Relaxed point defects in Mg2Si (Fm-3m)

Each is one defect in a periodic cell, named by the atoms that it adds and removes. Nearby atoms may have rearranged, and its site needn't be the most stable one. Unless it was free, the lattice is the bulk crystal's, which may come from another functional.

One interstitial Au atom (AuMg32Si16, charge -1), relaxed in r2SCAN:
49
Lattice="-6.3377 6.3377 -6.3377 6.3377 6.3377 -6.3377 -6.3377 -6.3377 -6.3377" pbc="T T T"
Mg -4.749 4.749 -17.414
Mg -7.925 1.603 -14.265
Mg -7.925 4.732 -14.266
Mg -4.748 4.75 -14.281
Si -3.168 3.167 -12.752
Si -9.507 3.167 -12.67
Si -6.335 6.333 -12.677
Mg -7.925 -1.588 -11.075
Mg -7.934 1.593 -11.084
Mg -4.773 1.578 -11.1
Mg -1.562 1.571 -11.107
Mg -7.932 4.74 -11.084
Mg -4.77 4.755 -11.098
Mg -1.565 4.762 -11.104
Mg -1.588 7.94 -11.093
Mg 1.588 7.923 -11.076
Mg -1.588 11.07 -11.093
Si -3.168 -0.074 -9.51
Si -9.507 0.008 -9.51
Si -6.407 3.167 -9.509
Au -3.15 3.159 -9.506
Si 0.065 3.166 -9.51
Si -3.168 6.41 -9.51
Si 0.001 9.506 -9.511
Mg -4.749 -4.737 -7.928
Mg -7.925 -1.588 -7.946
Mg -4.749 -1.604 -7.927
Mg -7.933 1.593 -7.937
Mg -4.774 1.576 -7.92
Mg -1.561 1.57 -7.913
Mg 1.594 1.594 -7.936
Mg -7.932 4.74 -7.937
Mg 1.595 4.741 -7.937
Mg -4.771 4.756 -7.922
Mg -1.563 4.763 -7.916
Mg 1.588 7.923 -7.945
Si 3.168 3.167 -6.351
Si -6.337 -0.001 -6.342
Si -3.169 3.167 -6.269
Si -6.336 6.334 -6.344
Si 0.001 6.338 -6.34
Mg 1.588 1.602 -4.754
Mg 1.588 4.733 -4.755
Mg -4.744 -4.744 -4.746
Mg -4.744 -1.597 -4.746
Mg -1.588 1.584 -4.738
Si -3.17 -0.011 -3.172
Si 0 3.167 -3.171
Mg -1.588 1.584 -1.607

One interstitial Au atom (AuMg72Si36, charge +1), loosely relaxed in r2SCAN:
109
Lattice="0 -6.3377 12.6755 12.6755 0 6.3377 -6.3377 12.6755 0" pbc="T T T"
Si 0.001 0.005 0.006
Mg 1.59 1.581 1.585
Mg -1.588 4.745 1.586
Mg -1.57 7.913 1.606
Mg -4.759 11.098 1.596
Si 3.173 -0.003 3.171
Si 0.007 3.171 3.167
Si -3.166 6.337 3.169
Si -0.001 9.507 3.17
Mg 1.595 -1.598 4.749
Mg -1.571 1.571 4.729
Mg 1.593 1.583 4.749
Mg -1.568 4.765 4.733
Mg 1.595 7.932 4.747
Mg 4.756 1.574 4.759
Mg 7.927 1.579 4.76
Mg 1.592 4.753 4.752
Mg 4.753 4.751 4.758
Mg -4.748 7.921 4.755
Mg -1.588 7.928 4.751
Mg 4.746 7.906 4.764
Mg -1.578 11.093 4.761
Mg 1.583 11.092 4.755
Si 0.013 -0.02 6.319
Si 6.341 0 6.338
Si -3.16 3.169 6.309
Si 3.163 3.162 6.345
Si 9.51 3.17 6.334
Si 6.335 6.329 6.347
Si 0.012 6.355 6.322
Si -3.167 9.505 6.34
Si 3.175 9.512 6.334
Mg -1.541 1.519 7.849
Mg 1.594 -1.587 7.924
Mg 4.752 -1.576 7.916
Mg 7.925 -1.575 7.918
Mg 1.588 1.567 7.905
Mg 4.759 1.584 7.921
Mg 7.922 1.583 7.916
Mg 11.091 1.588 7.918
Mg 4.75 4.745 7.925
Mg 7.927 4.748 7.924
Mg -1.55 4.816 7.856
Mg 1.587 4.771 7.909
Mg -4.761 7.931 7.914
Mg -1.571 7.945 7.91
Mg 1.59 7.929 7.92
Mg 4.75 7.92 7.921
Mg 7.912 7.91 7.935
Mg 4.753 11.089 7.922
Si 0.001 -3.169 9.507
Si 6.334 -3.163 9.503
Si 3.165 0.012 9.507
Si 9.51 0.001 9.502
Au -3.019 3.14 9.512
Si -0.016 3.168 9.508
Si 6.34 3.169 9.504
Si 3.162 6.331 9.508
Si -3.16 6.362 9.506
Si 6.333 9.497 9.51
Mg 1.58 -4.743 11.1
Mg -1.569 -1.604 11.103
Mg 1.592 -1.589 11.089
Mg 4.75 -1.579 11.089
Mg 7.927 -1.585 11.086
Mg 11.089 -1.59 11.085
Mg 1.589 1.568 11.108
Mg 4.753 1.588 11.084
Mg 7.917 1.579 11.075
Mg -4.776 4.778 11.116
Mg 1.587 4.769 11.108
Mg 4.755 4.752 11.086
Mg 7.914 4.757 11.078
Mg -1.571 7.941 11.1
Mg 1.588 7.93 11.092
Mg 4.748 7.917 11.092
Mg -1.541 1.513 11.164
Mg -1.548 4.819 11.157
Si 3.174 -3.171 12.673
Si 9.508 -3.167 12.678
Si 0.015 -0.02 12.694
Si 6.337 -0.005 12.667
Si -3.164 3.165 12.698
Si 3.165 3.168 12.67
Si 6.337 6.342 12.67
Si 0.013 6.353 12.693
Mg 11.103 -1.604 14.248
Mg 4.746 1.571 14.245
Mg 7.896 1.556 14.224
Mg 4.745 4.764 14.246
Mg 7.903 4.781 14.232
Mg 7.933 -4.751 14.269
Mg 4.753 -4.749 14.268
Mg 1.599 -1.589 14.266
Mg 4.758 -1.589 14.26
Mg 7.915 -1.592 14.255
Mg 1.589 1.583 14.267
Mg -1.572 4.761 14.28
Mg 1.59 4.752 14.269
Mg 4.754 7.92 14.263
Si 3.177 0.001 15.844
Si 9.511 -0.019 15.847
Si 6.323 3.167 15.841
Si 3.173 6.33 15.846
Si 6.342 -3.171 15.851
Mg 11.09 -4.758 17.427
Mg 7.914 -1.598 17.44
Mg 4.749 4.766 17.441
Mg 7.892 1.556 17.462

One interstitial Au atom (AuMg72Si36, atomic moments summing to 0.3 μB), relaxed in r2SCAN:
109
Lattice="0 -6.3377 12.6755 12.6755 0 6.3377 -6.3377 12.6755 0" pbc="T T T"
Mg 1.592 1.582 1.583
Mg -1.585 4.744 1.59
Mg -1.577 7.921 1.605
Mg -4.748 11.09 1.592
Si 3.176 0.003 3.171
Si 0.009 3.165 3.167
Si -3.165 6.337 3.169
Si 3.171 6.334 3.172
Si 0.01 9.51 3.173
Mg 1.594 -1.593 4.745
Mg -1.578 1.578 4.734
Mg -1.579 4.756 4.737
Mg -1.585 7.926 4.75
Mg 1.594 1.585 4.75
Mg 4.755 1.583 4.754
Mg 7.927 1.588 4.755
Mg 1.589 4.75 4.751
Mg 4.757 4.754 4.755
Mg -4.748 7.923 4.752
Mg 1.594 7.93 4.751
Mg 4.747 7.915 4.756
Mg -1.579 11.094 4.755
Mg 1.589 11.09 4.755
Si 0.012 -0.014 6.326
Si 6.343 0 6.339
Si 3.169 3.168 6.339
Si 9.511 3.166 6.344
Si 0.01 6.348 6.326
Si 6.341 6.334 6.344
Si -3.165 9.508 6.332
Si 3.173 9.507 6.341
Mg 1.593 -1.589 7.924
Mg 4.756 -1.585 7.921
Mg 7.929 -1.583 7.924
Mg -1.55 1.539 7.872
Mg 1.593 1.576 7.917
Mg 4.756 1.586 7.923
Mg 7.926 1.582 7.924
Mg 11.095 1.584 7.922
Mg 4.754 4.748 7.923
Mg -1.559 4.794 7.879
Mg 1.592 4.76 7.919
Mg 7.928 4.751 7.927
Mg -4.749 7.928 7.922
Mg -1.576 7.942 7.919
Mg 1.59 7.924 7.923
Mg 4.758 7.923 7.925
Mg 7.926 7.919 7.932
Mg 4.757 11.087 7.922
Si 0.004 -3.169 9.507
Si 6.345 -3.167 9.507
Si 3.171 0 9.507
Si 9.51 -0.005 9.503
Au -3.03 3.142 9.513
Si 0.026 3.167 9.51
Si 6.334 3.166 9.503
Si 3.171 6.337 9.505
Si -3.157 6.385 9.505
Si 6.336 9.503 9.51
Mg 1.592 -4.744 11.091
Mg -1.579 -1.602 11.094
Mg 1.593 -1.592 11.089
Mg 4.757 -1.583 11.09
Mg 7.928 -1.587 11.089
Mg 11.091 -1.59 11.088
Mg -1.549 1.532 11.143
Mg 1.595 1.58 11.096
Mg 4.755 1.584 11.087
Mg 7.925 1.586 11.081
Mg 7.924 4.749 11.081
Mg -4.761 4.757 11.094
Mg -1.555 4.799 11.134
Mg 1.592 4.756 11.094
Mg 4.757 4.753 11.089
Mg -1.577 7.938 11.093
Mg 1.593 7.928 11.091
Mg 4.752 7.92 11.09
Si 9.513 3.171 12.627
Si 0.006 -6.337 12.677
Si 3.176 -3.168 12.679
Si 9.509 -3.169 12.674
Si 0.014 -0.016 12.691
Si 6.339 -0.002 12.672
Si -3.156 3.162 12.721
Si 3.168 3.168 12.672
Si 0.014 6.349 12.688
Si 6.34 6.34 12.674
Mg 7.909 1.577 14.248
Mg 4.756 -4.747 14.266
Mg 7.93 -4.746 14.268
Mg 1.598 -1.592 14.269
Mg 4.757 -1.587 14.262
Mg 7.925 -1.589 14.262
Mg 11.095 -1.602 14.259
Mg 1.59 1.583 14.266
Mg 4.745 1.582 14.258
Mg -1.577 4.753 14.276
Mg 1.593 4.754 14.266
Mg 4.745 4.754 14.257
Mg 7.917 4.761 14.255
Mg 4.757 7.924 14.263
Si 6.336 -3.167 15.847
Si 9.512 -0.042 15.848
Si 6.287 3.169 15.841
Si 3.171 6.341 15.847
Mg 11.094 -4.755 17.428
Mg 7.923 -1.594 17.432
Mg 7.907 1.577 17.441
Mg 4.748 4.758 17.433
